Relaxed surfaces of Rh (Fm-3m)

Miller indices refer to the conventional cell with roughly a = 3.8 Å. A slab's termination, or an adsorbate's site, needn't be the most stable one. Unless it was free, the lattice is the bulk crystal's, which may come from another functional.

A (111) slab with CO added as an adsorbate (CORh28), relaxed in r2SCAN with the first 14 atoms held:
30
Lattice="-1.3435 6.981 0 -6.7174 2.327 0 0 0 20.9217" pbc="T T F"
Rh 0 0 5.977
Rh -4.03 2.327 5.977
Rh -1.343 2.327 5.977
Rh -5.374 4.654 5.977
Rh -2.687 4.654 5.977
Rh -6.717 6.981 5.977
Rh -4.03 6.981 5.977
Rh -2.687 1.551 8.134
Rh -6.717 3.878 8.134
Rh -4.03 3.878 8.134
Rh -1.343 3.878 8.134
Rh -5.374 6.205 8.134
Rh -2.687 6.205 8.134
Rh -6.717 8.532 8.134
Rh -1.344 0.777 10.278
Rh -5.375 3.102 10.278
Rh -2.683 3.099 10.281
Rh -6.716 5.429 10.279
Rh -4.035 5.428 10.281
Rh -1.342 5.434 10.281
Rh -5.374 7.757 10.293
Rh -1.318 2.349 12.434
Rh -5.367 4.619 12.434
Rh -2.687 4.654 12.447
Rh -1.376 6.991 12.434
Rh -4.029 2.35 12.514
Rh -6.74 6.97 12.513
Rh -4.011 6.967 12.514
C -5.374 7.755 13.862
O -5.379 7.753 15.042

A (111) slab with CO added as an adsorbate (CORh28), relaxed in r2SCAN with the first 14 atoms held:
30
Lattice="-1.3435 6.981 0 -6.7174 2.327 0 0 0 20.9217" pbc="T T F"
Rh 0 0 5.977
Rh -4.03 2.327 5.977
Rh -1.343 2.327 5.977
Rh -5.374 4.654 5.977
Rh -2.687 4.654 5.977
Rh -6.717 6.981 5.977
Rh -4.03 6.981 5.977
Rh -2.687 1.551 8.134
Rh -6.717 3.878 8.134
Rh -4.03 3.878 8.134
Rh -1.343 3.878 8.134
Rh -5.374 6.205 8.134
Rh -2.687 6.205 8.134
Rh -6.717 8.532 8.134
Rh -1.349 0.777 10.291
Rh -5.38 3.108 10.273
Rh -2.685 3.098 10.291
Rh -6.71 5.431 10.273
Rh -4.033 5.422 10.273
Rh -1.344 5.43 10.284
Rh -5.371 7.761 10.291
Rh -5.374 4.654 12.43
Rh -2.689 4.692 12.441
Rh -6.75 6.961 12.441
Rh -8.028 9.29 12.441
Rh -4.043 2.34 12.52
Rh -1.327 2.331 12.521
Rh -4.036 6.964 12.52
C -2.684 1.547 13.892
O -2.689 1.549 15.07

A (111) slab (Rh28), relaxed in HSE06+D4 with the first 14 atoms held:
28
Lattice="-1.3435 6.981 0 -6.7174 2.327 0 0 0 20.9217" pbc="T T F"
Rh 0 0 5.977
Rh -4.03 2.327 5.977
Rh -1.343 2.327 5.977
Rh -5.374 4.654 5.977
Rh -2.687 4.654 5.977
Rh -6.717 6.981 5.977
Rh -4.03 6.981 5.977
Rh -2.687 1.551 8.134
Rh -6.717 3.878 8.134
Rh -4.03 3.878 8.134
Rh -1.343 3.878 8.134
Rh -5.374 6.205 8.134
Rh -2.687 6.205 8.134
Rh -6.717 8.532 8.134
Rh -1.343 0.776 10.202
Rh -5.374 3.103 10.202
Rh -2.687 3.103 10.202
Rh -6.717 5.43 10.202
Rh -4.03 5.43 10.202
Rh -1.343 5.43 10.202
Rh -5.374 7.757 10.202
Rh 0 0 12.335
Rh -4.03 2.327 12.335
Rh -1.343 2.327 12.335
Rh -5.374 4.654 12.335
Rh -2.687 4.654 12.335
Rh -6.717 6.981 12.335
Rh -4.03 6.981 12.335

A (111) slab with CO added as an adsorbate (CORh28), relaxed in HSE06+D4 with the first 14 atoms held:
30
Lattice="-1.3435 6.981 0 -6.7174 2.327 0 0 0 20.9217" pbc="T T F"
Rh 0 0 5.977
Rh -4.03 2.327 5.977
Rh -1.343 2.327 5.977
Rh -5.374 4.654 5.977
Rh -2.687 4.654 5.977
Rh -6.717 6.981 5.977
Rh -4.03 6.981 5.977
Rh -2.687 1.551 8.134
Rh -6.717 3.878 8.134
Rh -4.03 3.878 8.134
Rh -1.343 3.878 8.134
Rh -5.374 6.205 8.134
Rh -2.687 6.205 8.134
Rh -6.717 8.532 8.134
Rh -1.336 0.776 10.222
Rh -5.378 3.096 10.222
Rh -2.687 3.103 10.206
Rh -6.716 5.429 10.197
Rh -4.03 5.432 10.197
Rh -1.347 5.437 10.222
Rh -5.376 7.756 10.197
Rh -4.012 2.334 12.337
Rh -1.359 2.34 12.337
Rh -2.691 4.634 12.337
Rh -5.374 4.677 12.341
Rh -6.698 6.969 12.341
Rh -4.051 6.97 12.341
Rh 0 0 12.479
C -1.345 6.98 14.289
O -1.345 6.98 15.43

A (111) slab with CO added as an adsorbate (CORh28), relaxed in HSE06+D4 with the first 14 atoms held:
30
Lattice="-1.3435 6.981 0 -6.7174 2.327 0 0 0 20.9217" pbc="T T F"
Rh 0 0 5.977
Rh -4.03 2.327 5.977
Rh -1.343 2.327 5.977
Rh -5.374 4.654 5.977
Rh -2.687 4.654 5.977
Rh -6.717 6.981 5.977
Rh -4.03 6.981 5.977
Rh -2.687 1.551 8.134
Rh -6.717 3.878 8.134
Rh -4.03 3.878 8.134
Rh -1.343 3.878 8.134
Rh -5.374 6.205 8.134
Rh -2.687 6.205 8.134
Rh -6.717 8.532 8.134
Rh -1.343 0.778 10.191
Rh -5.376 3.103 10.191
Rh -2.676 3.102 10.197
Rh -6.716 5.428 10.191
Rh -4.037 5.421 10.197
Rh -1.348 5.44 10.197
Rh -5.374 7.757 10.211
Rh -1.316 2.352 12.334
Rh -5.366 4.618 12.334
Rh -2.687 4.654 12.345
Rh -1.379 6.992 12.334
Rh -4.032 2.349 12.398
Rh -6.736 6.969 12.398
Rh -4.011 6.971 12.398
C -5.374 7.757 13.696
O -5.374 7.757 14.871
